Relaxed point defects in MoSe2 (R3m)

Each is one defect in a periodic cell, named by the atoms that it adds and removes. Nearby atoms may have rearranged, and its site needn't be the most stable one. Unless it was free, the lattice is the bulk crystal's, which may come from another functional.

Re in place of one Mo atom (Mo31ReSe64, charge +1), relaxed in r2SCAN+rVV10:
96
Lattice="-13.2329 0 0 -6.6165 -11.46 0 -6.6165 -3.82 13.0662" pbc="T T T"
Mo -16.537 -5.733 -0.001
Mo -6.617 -5.734 -0.001
Mo -8.274 -2.863 -0.001
Mo -4.959 -2.863 -0.001
Se -6.616 -9.567 1.648
Se -11.592 -0.948 1.648
Se -1.64 -0.948 1.648
Se -16.538 -9.549 1.663
Se -13.233 -9.549 1.662
Se -9.928 -9.548 1.663
Se -14.885 -6.687 1.661
Se -11.58 -6.686 1.661
Se -8.271 -6.689 1.659
Se -4.962 -6.688 1.66
Se -13.233 -3.825 1.663
Se -9.927 -3.82 1.658
Se -6.616 -3.82 1.658
Se -3.306 -3.82 1.66
Se -8.273 -0.954 1.659
Se -4.96 -0.954 1.659
Se -19.849 -11.46 4.878
Se -16.541 -11.46 4.877
Se -13.233 -11.46 4.877
Se -9.924 -11.461 4.877
Se -18.195 -8.595 4.877
Se -14.887 -8.595 4.878
Se -11.578 -8.595 4.878
Se -8.27 -8.595 4.877
Se -16.541 -5.73 4.877
Se -13.233 -5.73 4.878
Se -9.924 -5.73 4.877
Se -6.616 -5.73 4.876
Se -14.887 -2.865 4.877
Se -11.578 -2.865 4.877
Se -8.27 -2.865 4.876
Se -4.962 -2.865 4.876
Mo -18.196 -10.505 6.534
Mo -14.888 -10.505 6.534
Mo -11.579 -10.505 6.534
Mo -8.271 -10.505 6.534
Mo -16.542 -7.64 6.534
Mo -13.233 -7.64 6.534
Mo -9.925 -7.64 6.534
Mo -6.617 -7.64 6.533
Mo -14.888 -4.774 6.534
Mo -11.579 -4.774 6.534
Mo -8.271 -4.774 6.533
Mo -4.963 -4.774 6.533
Mo -13.233 -1.91 6.534
Mo -9.925 -1.91 6.533
Mo -6.617 -1.91 6.533
Mo -3.308 -1.91 6.533
Se -19.849 -11.46 8.192
Se -16.541 -11.46 8.192
Se -13.233 -11.461 8.192
Se -9.924 -11.46 8.192
Se -18.196 -8.595 8.192
Se -14.887 -8.596 8.192
Se -11.578 -8.595 8.192
Se -8.271 -8.595 8.192
Se -16.542 -5.73 8.192
Se -13.233 -5.729 8.192
Se -9.924 -5.73 8.192
Se -6.616 -5.73 8.191
Se -14.887 -2.865 8.192
Se -11.579 -2.865 8.192
Se -8.271 -2.865 8.191
Se -4.962 -2.865 8.191
Se -23.154 -13.369 11.401
Se -19.849 -13.369 11.403
Se -16.544 -13.369 11.401
Se -13.232 -13.386 11.416
Se -21.502 -10.507 11.403
Se -18.196 -10.506 11.404
Se -14.887 -10.508 11.407
Se -11.578 -10.508 11.406
Se -19.849 -7.645 11.401
Se -16.543 -7.64 11.407
Se -13.232 -7.641 11.408
Se -9.922 -7.64 11.406
Se -18.208 -4.768 11.416
Se -14.888 -4.774 11.406
Se -11.577 -4.774 11.406
Se -8.257 -4.768 11.416
Mo -23.163 -15.276 13.064
Mo -19.85 -15.275 13.065
Mo -16.536 -15.276 13.064
Mo -24.81 -12.421 13.064
Mo -21.504 -12.416 13.064
Mo -18.196 -12.416 13.064
Mo -14.888 -12.422 13.064
Mo -19.85 -9.55 13.064
Mo -16.546 -9.553 13.065
Mo -21.498 -6.683 13.064
Mo -18.202 -6.683 13.064
Re -6.617 -3.82 13.064

Re in place of one Mo atom (Mo31ReSe64, charge -1), loosely relaxed in r2SCAN+rVV10:
96
Lattice="-13.2329 0 0 -6.6165 -11.46 0 -6.6165 -3.82 13.0662" pbc="T T T"
Mo -10.048 -11.415 0.002
Mo -14.908 -8.603 0.004
Mo -11.619 -8.578 0.005
Mo -4.981 -8.614 0.002
Mo -8.375 -8.539 0.004
Mo -13.24 -5.716 0.002
Mo -9.926 -5.727 0.001
Mo -6.628 -5.744 0
Mo -3.327 -5.723 0.001
Mo -8.269 -2.873 -0.001
Mo -11.559 -2.82 0.002
Mo -4.962 -2.848 0
Mo -1.653 -2.847 0
Re -12.989 -0.133 0.004
Mo -9.976 -0.049 0.002
Mo -6.601 -0.009 0.001
Se -6.676 -9.622 1.594
Se -8.27 -0.958 1.649
Se -1.622 -0.869 1.586
Se -16.564 -9.568 1.66
Se -13.262 -9.549 1.663
Se -9.974 -9.529 1.668
Se -14.905 -6.681 1.653
Se -11.596 -6.668 1.664
Se -8.282 -6.67 1.68
Se -4.978 -6.707 1.66
Se -13.238 -3.8 1.658
Se -9.923 -3.822 1.657
Se -6.614 -3.827 1.652
Se -3.304 -3.801 1.656
Se -4.985 -0.967 1.699
Se -11.518 -1.005 1.771
Se -19.85 -11.46 4.875
Se -16.541 -11.46 4.876
Se -13.234 -11.459 4.876
Se -9.925 -11.46 4.874
Se -18.199 -8.598 4.87
Se -14.888 -8.597 4.874
Se -11.58 -8.595 4.873
Se -8.272 -8.597 4.874
Se -16.545 -5.728 4.871
Se -13.232 -5.73 4.872
Se -9.927 -5.73 4.876
Se -6.617 -5.729 4.873
Se -14.887 -2.86 4.869
Se -11.58 -2.868 4.877
Se -8.272 -2.864 4.873
Se -4.964 -2.867 4.873
Mo -18.197 -10.505 6.532
Mo -14.888 -10.506 6.537
Mo -11.58 -10.505 6.531
Mo -8.272 -10.506 6.536
Mo -16.545 -7.64 6.528
Mo -13.234 -7.641 6.531
Mo -9.927 -7.64 6.532
Mo -6.617 -7.64 6.53
Mo -14.889 -4.775 6.527
Mo -11.58 -4.775 6.536
Mo -8.271 -4.775 6.531
Mo -4.964 -4.773 6.533
Mo -13.231 -1.91 6.532
Mo -9.929 -1.91 6.533
Mo -6.615 -1.912 6.531
Mo -3.313 -1.912 6.53
Se -19.85 -11.461 8.193
Se -16.543 -11.46 8.193
Se -13.233 -11.463 8.194
Se -9.927 -11.462 8.191
Se -18.197 -8.595 8.191
Se -14.89 -8.593 8.19
Se -11.58 -8.596 8.193
Se -8.271 -8.594 8.192
Se -16.541 -5.73 8.188
Se -13.238 -5.731 8.19
Se -9.922 -5.729 8.194
Se -6.618 -5.73 8.193
Se -14.89 -2.867 8.189
Se -11.58 -2.867 8.196
Se -8.271 -2.866 8.192
Se -4.964 -2.867 8.196
Se -18.137 -4.821 11.304
Se -23.178 -13.386 11.411
Se -19.877 -13.367 11.412
Se -16.593 -13.346 11.407
Se -21.519 -10.502 11.42
Se -18.213 -10.49 11.411
Se -14.899 -10.492 11.392
Se -11.593 -10.527 11.41
Se -19.853 -7.62 11.412
Se -16.541 -7.642 11.412
Se -13.229 -7.646 11.415
Se -9.919 -7.621 11.412
Se -14.886 -4.776 11.42
Se -11.6 -4.784 11.373
Se -13.292 -13.443 11.478
Se -8.238 -4.686 11.483

Re in place of one Mo atom (Mo31ReSe64, atomic moments summing to 1 μB), relaxed in r2SCAN+rVV10:
96
Lattice="-13.2329 0 0 -6.6165 -11.46 0 -6.6165 -3.82 13.0662" pbc="T T T"
Mo -16.525 -11.448 -0.001
Mo -9.947 -11.448 -0.001
Mo -18.174 -8.596 -0.001
Mo -14.884 -8.594 0
Mo -11.582 -8.593 -0.001
Mo -13.233 -5.727 -0.001
Mo -9.923 -5.731 -0.001
Mo -3.312 -5.731 -0.001
Mo -14.884 -2.88 -0.001
Mo -11.581 -2.878 -0.001
Re -13.231 -0.009 -0.001
Mo -6.617 -0.005 -0.001
Se -6.617 -9.57 1.639
Se -11.589 -0.946 1.643
Se -1.644 -0.945 1.64
Se -13.233 -9.552 1.659
Se -16.533 -9.549 1.663
Se -9.933 -9.549 1.662
Se -14.888 -6.684 1.659
Se -11.578 -6.684 1.658
Se -8.267 -6.688 1.657
Se -4.965 -6.689 1.661
Se -13.233 -3.823 1.662
Se -9.924 -3.819 1.657
Se -6.617 -3.823 1.659
Se -3.31 -3.82 1.66
Se -8.269 -0.959 1.663
Se -4.966 -0.96 1.663
Se -19.849 -11.46 4.877
Se -16.541 -11.46 4.875
Se -13.232 -11.46 4.875
Se -9.923 -11.46 4.875
Se -18.195 -8.596 4.875
Se -14.887 -8.595 4.876
Se -11.578 -8.595 4.876
Se -8.27 -8.596 4.875
Se -16.541 -5.73 4.874
Se -13.232 -5.73 4.876
Se -9.924 -5.73 4.875
Se -6.616 -5.731 4.874
Se -14.886 -2.864 4.875
Se -11.579 -2.864 4.875
Se -8.27 -2.865 4.874
Se -4.962 -2.865 4.873
Mo -19.849 -13.368 6.535
Mo -18.197 -10.506 6.535
Mo -14.887 -10.505 6.533
Mo -11.579 -10.505 6.533
Mo -8.27 -10.505 6.535
Mo -16.541 -7.638 6.533
Mo -13.233 -7.64 6.533
Mo -9.925 -7.64 6.533
Mo -6.617 -7.64 6.532
Mo -14.889 -4.775 6.533
Mo -11.579 -4.774 6.533
Mo -8.27 -4.773 6.532
Mo -4.964 -4.774 6.532
Mo -9.925 -1.91 6.532
Mo -6.617 -1.911 6.532
Mo -3.31 -1.911 6.532
Se -19.85 -11.46 8.195
Se -16.541 -11.461 8.191
Se -13.233 -11.462 8.193
Se -9.925 -11.461 8.192
Se -18.195 -8.595 8.191
Se -14.887 -8.595 8.192
Se -11.578 -8.595 8.193
Se -8.271 -8.595 8.193
Se -16.543 -5.729 8.193
Se -13.233 -5.73 8.192
Se -9.923 -5.729 8.192
Se -6.616 -5.73 8.193
Se -14.888 -2.865 8.192
Se -11.579 -2.865 8.193
Se -8.27 -2.865 8.193
Se -4.963 -2.866 8.193
Se -23.148 -13.368 11.403
Se -19.849 -13.372 11.409
Se -16.549 -13.368 11.403
Se -13.232 -13.39 11.426
Se -21.504 -10.504 11.409
Se -18.195 -10.504 11.409
Se -14.884 -10.507 11.408
Se -11.58 -10.509 11.405
Se -19.849 -7.642 11.404
Se -16.54 -7.64 11.408
Se -13.233 -7.642 11.405
Se -9.925 -7.64 11.406
Se -18.205 -4.765 11.423
Se -14.885 -4.778 11.403
Se -11.582 -4.78 11.402
Se -8.26 -4.765 11.424
Mo -14.908 -12.415 13.065
Mo -13.231 -9.548 13.064
Mo -14.883 -6.683 13.065
Mo -11.581 -6.684 13.065

Re in place of one Mo atom (Mo15ReSe32, atomic moments summing to 1 μB), loosely relaxed in HSE06:
48
Lattice="6.6165 -3.82 -6.5331 0 7.64 -6.5331 6.6165 3.82 6.5331" pbc="T T T"
Se 4.967 0.958 -8.17
Se 3.313 3.823 -8.167
Se 6.62 3.82 -8.171
Se 6.617 -1.926 -8.143
Mo 3.315 1.911 -6.536
Mo 6.619 1.916 -6.535
Mo 4.975 4.776 -6.535
Mo 8.266 4.778 -6.535
Re 0.013 7.63 -6.535
Mo 6.621 7.636 -6.536
Se 6.618 -1.927 -4.927
Se 4.968 0.956 -4.9
Se 8.272 0.954 -4.902
Se 3.312 3.823 -4.903
Se 6.621 3.82 -4.897
Se 9.929 3.824 -4.903
Se 1.652 6.696 -4.918
Se 4.968 6.685 -4.899
Se 8.271 6.685 -4.897
Se 11.591 6.7 -4.923
Se 4.969 -0.956 -1.639
Se 8.269 -0.956 -1.641
Se 1.651 -0.945 -1.619
Se 11.591 -0.94 -1.614
Se 3.319 1.916 -1.644
Se 6.619 1.914 -1.634
Se 9.918 1.918 -1.644
Se 1.655 4.776 -1.634
Se 4.965 4.78 -1.637
Se 8.274 4.781 -1.637
Se 3.311 7.644 -1.633
Se 6.62 7.638 -1.644
Mo 3.329 0.018 -0.004
Mo 9.905 0.021 -0.004
Mo 1.681 2.868 -0.003
Mo 4.965 2.872 -0.004
Mo 8.273 2.873 -0.004
Mo 11.556 2.874 -0.003
Mo 3.311 5.731 -0.002
Mo 6.619 5.734 -0.004
Mo 4.979 8.584 -0.003
Mo 8.265 8.584 -0.003
Se 3.322 1.915 1.638
Se 6.619 1.914 1.628
Se 9.917 1.917 1.638
Se 4.966 4.779 1.631
Se 8.274 4.78 1.631
Se 6.621 7.637 1.639

Re in place of one Mo atom (Mo15ReSe32, charge -1), relaxed in HSE06:
48
Lattice="6.6165 -3.82 -6.5331 0 7.64 -6.5331 6.6165 3.82 6.5331" pbc="T T T"
Se 4.97 0.986 -8.198
Se 3.344 3.824 -8.175
Se 6.652 3.817 -8.164
Mo 3.339 1.931 -6.537
Mo 6.626 1.9 -6.536
Mo 1.712 4.798 -6.534
Mo 4.995 4.773 -6.536
Mo 8.299 4.798 -6.535
Re 0.263 7.525 -6.531
Mo 3.322 7.605 -6.533
Mo 6.635 7.63 -6.535
Se 6.563 -1.973 -4.972
Se 11.633 6.79 -4.979
Se 8.278 0.94 -4.897
Se 4.972 0.985 -4.876
Se 3.345 3.823 -4.897
Se 6.652 3.817 -4.907
Se 9.956 3.848 -4.9
Se 4.994 6.68 -4.898
Se 8.266 6.688 -4.869
Se 1.758 6.639 -4.82
Se 1.753 -0.999 -1.711
Se 8.264 -0.953 -1.67
Se 4.992 -0.958 -1.637
Se 11.635 -0.851 -1.551
Se 13.184 1.848 -1.558
Se 3.302 1.903 -1.631
Se 6.602 1.919 -1.632
Se 9.881 1.952 -1.647
Se 1.662 4.754 -1.632
Se 4.966 4.786 -1.631
Se 8.274 4.805 -1.633
Se 3.342 7.669 -1.632
Se 6.636 7.67 -1.633
Mo 9.819 0.068 -0.003
Mo 1.653 2.848 0.005
Mo 4.953 2.868 -0.001
Mo 8.248 2.892 0.001
Mo 11.481 2.943 -0.004
Mo 3.316 5.743 -0.002
Mo 6.624 5.756 -0.002
Mo 4.993 8.626 0.002
Se 3.309 1.903 1.637
Se 6.601 1.918 1.635
Se 9.887 1.95 1.64
Se 4.966 4.787 1.63
Se 8.276 4.808 1.633
Se 6.638 7.668 1.633

Nb in place of one Mo atom (Mo31NbSe64, charge -1), relaxed in r2SCAN+rVV10:
96
Lattice="-13.2329 0 0 -6.6165 -11.46 0 -6.6165 -3.82 13.0662" pbc="T T T"
Nb -6.617 -11.458 0.001
Mo -14.887 -8.593 0.001
Mo -11.58 -8.592 0.001
Mo -8.274 -8.575 0.001
Mo -4.96 -8.576 0.001
Mo -13.233 -5.729 0.001
Mo -9.919 -5.724 0
Mo -6.617 -5.722 0
Mo -3.315 -5.725 0
Mo -11.565 -2.875 0.001
Mo -8.267 -2.867 0
Mo -4.968 -2.867 0
Mo -1.669 -2.875 0.001
Mo -9.909 -0.004 0.001
Mo -6.617 -0.005 0
Mo -3.326 -0.004 0.001
Se -13.233 -9.55 1.656
Se -9.922 -9.55 1.653
Se -16.544 -9.55 1.653
Se -6.617 -9.507 1.683
Se -14.889 -6.683 1.656
Se -11.578 -6.683 1.657
Se -8.272 -6.676 1.661
Se -4.962 -6.676 1.66
Se -13.233 -3.816 1.653
Se -9.919 -3.823 1.661
Se -6.617 -3.818 1.661
Se -3.314 -3.823 1.66
Se -11.543 -0.974 1.683
Se -8.264 -0.957 1.66
Se -4.969 -0.956 1.66
Se -1.689 -0.974 1.682
Se -19.849 -11.46 4.872
Se -16.54 -11.46 4.874
Se -13.233 -11.46 4.874
Se -9.925 -11.46 4.874
Se -18.194 -8.595 4.874
Se -14.887 -8.595 4.872
Se -11.578 -8.595 4.872
Se -8.271 -8.595 4.873
Se -16.54 -5.73 4.873
Se -13.233 -5.73 4.872
Se -9.925 -5.73 4.873
Se -6.616 -5.73 4.875
Se -14.886 -2.866 4.874
Se -11.578 -2.866 4.873
Se -8.27 -2.865 4.875
Se -4.962 -2.865 4.874
Mo -18.195 -10.505 6.532
Mo -14.887 -10.504 6.531
Mo -11.579 -10.504 6.531
Mo -8.271 -10.505 6.531
Mo -16.541 -7.64 6.531
Mo -13.233 -7.64 6.53
Mo -9.926 -7.64 6.531
Mo -6.617 -7.64 6.532
Mo -14.887 -4.775 6.531
Mo -11.58 -4.775 6.531
Mo -8.271 -4.775 6.532
Mo -4.962 -4.775 6.532
Mo -13.233 -1.91 6.531
Mo -9.925 -1.91 6.532
Mo -6.617 -1.909 6.532
Mo -3.309 -1.91 6.532
Se -19.849 -11.46 8.192
Se -16.541 -11.46 8.192
Se -13.233 -11.458 8.191
Se -9.925 -11.46 8.192
Se -18.195 -8.595 8.192
Se -14.886 -8.595 8.191
Se -11.58 -8.595 8.191
Se -8.271 -8.595 8.192
Se -16.54 -5.731 8.191
Se -13.233 -5.731 8.191
Se -9.926 -5.731 8.191
Se -6.617 -5.729 8.193
Se -14.887 -2.865 8.192
Se -11.579 -2.865 8.192
Se -8.27 -2.865 8.193
Se -4.963 -2.865 8.194
Se -23.16 -13.37 11.417
Se -19.849 -13.37 11.413
Se -16.538 -13.37 11.417
Se -13.233 -13.33 11.388
Se -21.504 -10.503 11.413
Se -18.194 -10.503 11.413
Se -14.887 -10.497 11.408
Se -11.578 -10.497 11.409
Se -19.849 -7.636 11.417
Se -16.535 -7.642 11.408
Se -13.233 -7.638 11.408
Se -9.93 -7.642 11.409
Se -18.16 -4.794 11.387
Se -14.881 -4.776 11.409
Se -11.585 -4.776 11.409
Se -8.304 -4.793 11.389

Nb in place of one Mo atom (Mo31NbSe64, atomic moments summing to 0.9 μB), relaxed in r2SCAN+rVV10:
96
Lattice="-13.2329 0 0 -6.6165 -11.46 0 -6.6165 -3.82 13.0662" pbc="T T T"
Nb -6.617 -11.457 -0.001
Mo -14.891 -8.595 0
Mo -11.576 -8.594 0
Mo -8.272 -8.572 0
Mo -4.962 -8.572 -0.001
Mo -13.233 -5.724 -0.001
Mo -9.922 -5.726 -0.001
Mo -6.617 -5.721 -0.001
Mo -3.312 -5.725 -0.001
Mo -11.564 -2.874 -0.001
Mo -4.969 -2.866 -0.001
Mo -1.67 -2.874 -0.001
Mo -9.909 -0.008 -0.001
Mo -6.617 -0.002 -0.001
Mo -3.325 -0.007 -0.001
Se -16.544 -9.551 1.65
Se -13.232 -3.815 1.65
Se -9.921 -9.551 1.65
Se -13.233 -9.548 1.653
Se -6.616 -9.506 1.677
Se -14.886 -6.684 1.653
Se -11.579 -6.683 1.653
Se -8.272 -6.673 1.657
Se -4.96 -6.673 1.656
Se -9.918 -3.824 1.656
Se -6.616 -3.817 1.658
Se -3.314 -3.824 1.655
Se -11.542 -0.976 1.677
Se -8.261 -0.956 1.655
Se -4.97 -0.956 1.655
Se -1.689 -0.975 1.677
Se -19.849 -11.46 4.873
Se -16.541 -11.46 4.875
Se -13.233 -11.459 4.875
Se -9.925 -11.46 4.875
Se -18.196 -8.594 4.875
Se -14.887 -8.594 4.874
Se -11.578 -8.594 4.874
Se -8.271 -8.594 4.875
Se -16.541 -5.729 4.875
Se -13.233 -5.728 4.874
Se -9.925 -5.729 4.876
Se -6.617 -5.729 4.877
Se -14.887 -2.864 4.875
Se -11.579 -2.864 4.875
Se -8.271 -2.865 4.877
Se -4.962 -2.864 4.877
Mo -18.196 -10.505 6.531
Mo -14.888 -10.504 6.531
Mo -11.579 -10.504 6.531
Mo -8.271 -10.505 6.532
Mo -16.541 -7.64 6.532
Mo -13.233 -7.64 6.531
Mo -9.925 -7.64 6.532
Mo -6.617 -7.639 6.533
Mo -14.887 -4.775 6.532
Mo -11.58 -4.775 6.532
Mo -8.271 -4.775 6.534
Mo -4.963 -4.775 6.534
Mo -13.233 -1.91 6.532
Mo -9.925 -1.91 6.533
Mo -6.617 -1.909 6.533
Mo -3.309 -1.91 6.533
Se -19.849 -11.46 8.191
Se -16.54 -11.46 8.191
Se -13.232 -11.459 8.19
Se -9.924 -11.46 8.192
Se -18.194 -8.596 8.191
Se -14.886 -8.595 8.19
Se -11.579 -8.595 8.19
Se -8.27 -8.596 8.192
Se -16.54 -5.731 8.191
Se -13.232 -5.732 8.191
Se -9.925 -5.731 8.191
Se -6.616 -5.73 8.194
Se -14.887 -2.866 8.192
Se -11.578 -2.866 8.192
Se -8.269 -2.866 8.194
Se -4.962 -2.866 8.194
Se -23.161 -13.369 11.418
Se -19.849 -13.367 11.414
Se -16.537 -13.369 11.418
Se -13.233 -13.324 11.391
Se -21.503 -10.503 11.414
Se -18.195 -10.503 11.414
Se -14.888 -10.493 11.41
Se -11.578 -10.493 11.411
Se -19.849 -7.635 11.417
Se -16.534 -7.644 11.41
Se -13.233 -7.637 11.408
Se -9.931 -7.643 11.411
Se -18.16 -4.794 11.389
Se -14.878 -4.775 11.411
Se -11.586 -4.775 11.411
Se -8.305 -4.793 11.39
Mo -14.883 -6.686 13.065

Sb in place of one Se atom (Mo16SbSe31, charge +1), relaxed in r2SCAN+rVV10:
48
Lattice="6.6165 -3.82 -6.5331 0 7.64 -6.5331 6.6165 3.82 6.5331" pbc="T T T"
Sb 6.619 3.811 -8.511
Se 6.616 -1.893 -8.169
Se 4.958 0.986 -8.167
Se 8.272 0.987 -8.166
Se 4.948 6.656 -8.184
Se 8.283 6.659 -8.188
Mo 8.337 4.719 -6.553
Mo 4.953 -0.939 -6.52
Mo 8.281 -0.94 -6.521
Mo 3.312 1.936 -6.511
Mo 6.614 1.937 -6.476
Mo 9.926 1.936 -6.514
Mo 4.895 4.715 -6.548
Mo 1.65 4.773 -6.527
Se 6.617 -1.895 -4.883
Se 6.618 3.852 -4.904
Se 1.653 6.692 -4.88
Se 4.963 6.667 -4.901
Se 8.272 6.669 -4.903
Se 11.578 6.69 -4.883
Se 4.959 0.964 -4.847
Se 8.275 0.966 -4.849
Se 3.289 3.826 -4.833
Se 9.945 3.825 -4.838
Se 3.309 1.924 -1.651
Se 9.923 1.926 -1.651
Se 3.354 7.622 -1.684
Se 9.88 7.622 -1.681
Se 6.617 1.923 -1.644
Se 4.96 4.779 -1.635
Se 8.274 4.781 -1.633
Se 6.618 7.626 -1.649
Mo 3.307 0.008 -0.004
Mo 6.618 -0.012 -0.022
Mo 9.927 0.007 -0.006
Mo 4.962 2.86 0.018
Mo 8.273 2.861 0.019
Mo 6.617 5.729 0.015
Mo 4.969 8.593 0.003
Mo 6.616 11.456 -0.001
Se 3.31 1.905 1.668
Se 6.617 1.886 1.655
Se 9.923 1.903 1.668
Se 4.963 4.776 1.674
Se 8.27 4.776 1.674
Se 6.616 7.642 1.671
Se 4.968 2.867 4.879
Se 8.266 2.867 4.882

Sb in place of one Se atom (Mo32SbSe63, charge -1), relaxed in r2SCAN+rVV10:
96
Lattice="-13.2329 0 0 -6.6165 -11.46 0 -6.6165 -3.82 13.0662" pbc="T T T"
Mo -8.27 -8.593 0.001
Mo -4.963 -8.593 0.001
Mo -9.919 -5.726 0.012
Mo -6.616 -5.729 0.006
Mo -3.315 -5.726 0.013
Mo -11.578 -2.865 0.001
Mo -8.27 -2.864 0.006
Mo -4.962 -2.865 0.005
Mo -1.655 -2.865 0.001
Mo -9.924 0 0.001
Mo -6.617 -0.006 0.013
Mo -3.309 0 0.001
Mo 0 0.001 -0.001
Se -6.616 -9.552 1.661
Se -16.538 -9.548 1.658
Se -13.233 -9.547 1.658
Se -9.928 -9.548 1.658
Se -14.884 -6.686 1.659
Se -11.581 -6.686 1.658
Se -8.268 -6.687 1.667
Se -4.965 -6.687 1.667
Se -13.233 -3.823 1.658
Se -9.925 -3.817 1.667
Se -6.616 -3.82 1.666
Se -3.307 -3.816 1.667
Se -11.58 -0.954 1.661
Se -8.273 -0.956 1.667
Se -4.959 -0.956 1.667
Se -1.653 -0.954 1.661
Se -19.849 -11.459 4.925
Se -16.534 -11.468 4.878
Se -13.233 -11.464 4.876
Se -9.931 -11.467 4.878
Se -18.199 -8.584 4.878
Se -14.888 -8.596 4.88
Se -11.578 -8.595 4.88
Se -8.267 -8.584 4.877
Se -16.545 -5.727 4.876
Se -13.233 -5.728 4.88
Se -9.92 -5.727 4.876
Se -6.616 -5.727 4.879
Se -14.897 -2.865 4.878
Se -11.568 -2.866 4.877
Se -8.268 -2.866 4.879
Se -4.964 -2.865 4.88
Mo -18.171 -10.49 6.534
Mo -14.882 -10.508 6.531
Mo -11.585 -10.507 6.531
Mo -8.295 -10.489 6.534
Mo -16.543 -7.633 6.531
Mo -13.234 -7.639 6.534
Mo -9.924 -7.632 6.532
Mo -6.618 -7.628 6.54
Mo -14.894 -4.777 6.531
Mo -11.573 -4.776 6.532
Mo -8.268 -4.772 6.537
Mo -4.966 -4.772 6.536
Mo -13.232 -1.936 6.534
Mo -9.916 -1.915 6.54
Mo -6.617 -1.912 6.536
Mo -3.317 -1.914 6.54
Se -16.537 -11.462 8.197
Se -13.234 -11.463 8.195
Se -9.928 -11.461 8.196
Se -18.196 -8.59 8.197
Se -14.89 -8.596 8.188
Se -11.577 -8.596 8.188
Se -8.271 -8.589 8.197
Se -16.544 -5.728 8.194
Se -13.234 -5.727 8.188
Se -9.922 -5.728 8.195
Se -6.617 -5.725 8.198
Se -14.89 -2.866 8.196
Se -11.575 -2.867 8.197
Se -8.267 -2.867 8.198
Se -4.966 -2.867 8.198
Sb -19.849 -11.459 8.469
Se -23.16 -13.372 11.406
Se -19.849 -13.385 11.41
Se -16.538 -13.371 11.406
Se -13.232 -13.369 11.408
Se -21.517 -10.497 11.411
Se -18.181 -10.497 11.411
Se -14.885 -10.502 11.412
Se -11.579 -10.502 11.412
Se -19.849 -7.637 11.406
Se -16.537 -7.64 11.412
Se -13.232 -7.64 11.414
Se -9.927 -7.641 11.412
Se -18.194 -4.775 11.408
Se -14.884 -4.778 11.412
Se -11.581 -4.777 11.412
Se -8.271 -4.775 11.409
Mo -21.503 -12.414 13.058
Mo -18.196 -12.414 13.058
Mo -19.85 -9.55 13.059

Sb in place of one Se atom (Mo32SbSe63, atomic moments summing to 0.9 μB), loosely relaxed in r2SCAN+rVV10:
96
Lattice="-13.2329 0 0 -6.6165 -11.46 0 -6.6165 -3.82 13.0662" pbc="T T T"
Mo -9.92 -5.731 0.001
Mo -6.617 -5.734 -0.001
Mo -3.314 -5.731 0.002
Mo -8.271 -2.869 -0.001
Mo -4.963 -2.87 -0.001
Mo -6.617 -0.011 0.002
Se -16.538 -9.554 1.654
Se -13.232 -9.554 1.653
Se -9.926 -9.554 1.654
Se -6.616 -9.557 1.658
Se -14.885 -6.691 1.653
Se -11.58 -6.691 1.652
Se -8.269 -6.692 1.66
Se -4.964 -6.692 1.661
Se -13.233 -3.829 1.654
Se -9.925 -3.824 1.66
Se -6.616 -3.826 1.66
Se -3.307 -3.824 1.66
Se -11.579 -0.96 1.658
Se -8.272 -0.962 1.661
Se -4.96 -0.962 1.662
Se -1.652 -0.96 1.659
Se -19.849 -11.46 4.942
Se -16.539 -11.469 4.888
Se -13.232 -11.464 4.883
Se -9.928 -11.469 4.887
Se -18.201 -8.587 4.888
Se -14.89 -8.596 4.884
Se -11.576 -8.596 4.884
Se -8.265 -8.587 4.887
Se -16.544 -5.728 4.882
Se -13.233 -5.731 4.885
Se -9.921 -5.728 4.881
Se -6.616 -5.729 4.885
Se -14.894 -2.865 4.888
Se -11.572 -2.865 4.888
Se -8.27 -2.866 4.886
Se -4.962 -2.866 4.886
Mo -14.884 -10.511 6.536
Mo -11.582 -10.509 6.536
Mo -8.297 -10.489 6.549
Mo -16.543 -7.634 6.537
Mo -13.235 -7.643 6.537
Mo -9.924 -7.635 6.537
Mo -14.893 -4.779 6.537
Mo -11.573 -4.778 6.537
Mo -8.269 -4.775 6.541
Mo -4.964 -4.774 6.542
Mo -6.617 -1.914 6.541
Mo -3.317 -1.917 6.55
Mo -18.171 -10.489 6.551
Mo -6.618 -7.627 6.55
Mo -13.234 -1.936 6.554
Mo -9.916 -1.918 6.55
Se -16.529 -11.466 8.201
Se -13.232 -11.463 8.192
Se -9.934 -11.465 8.201
Se -18.192 -8.585 8.203
Se -14.888 -8.597 8.189
Se -11.578 -8.597 8.189
Se -8.273 -8.585 8.203
Se -16.542 -5.73 8.195
Se -13.233 -5.731 8.189
Se -9.923 -5.73 8.196
Se -6.615 -5.723 8.2
Se -14.893 -2.876 8.203
Se -11.57 -2.876 8.203
Se -8.264 -2.87 8.199
Se -4.967 -2.87 8.199
Sb -19.848 -11.465 8.47
Se -23.16 -13.376 11.404
Se -19.85 -13.385 11.408
Se -16.538 -13.377 11.404
Se -13.233 -13.374 11.406
Se -21.512 -10.505 11.408
Se -18.187 -10.505 11.407
Se -14.885 -10.508 11.41
Se -11.58 -10.508 11.41
Se -19.85 -7.64 11.404
Se -16.539 -7.643 11.409
Se -13.233 -7.644 11.41
Se -9.927 -7.643 11.41
Se -18.195 -4.779 11.407
Se -14.886 -4.781 11.409
Se -11.58 -4.781 11.41
Se -8.271 -4.779 11.407
Mo -21.503 -12.419 13.053
Mo -18.197 -12.419 13.053
Mo -14.887 -12.42 13.062
Mo -11.58 -12.42 13.062
Mo -19.85 -9.556 13.053
Mo -18.196 -6.689 13.062
Mo -8.271 -6.689 13.063
Mo -16.542 -3.825 13.062
Mo -9.926 -3.825 13.064
Mo -6.617 -3.824 13.063
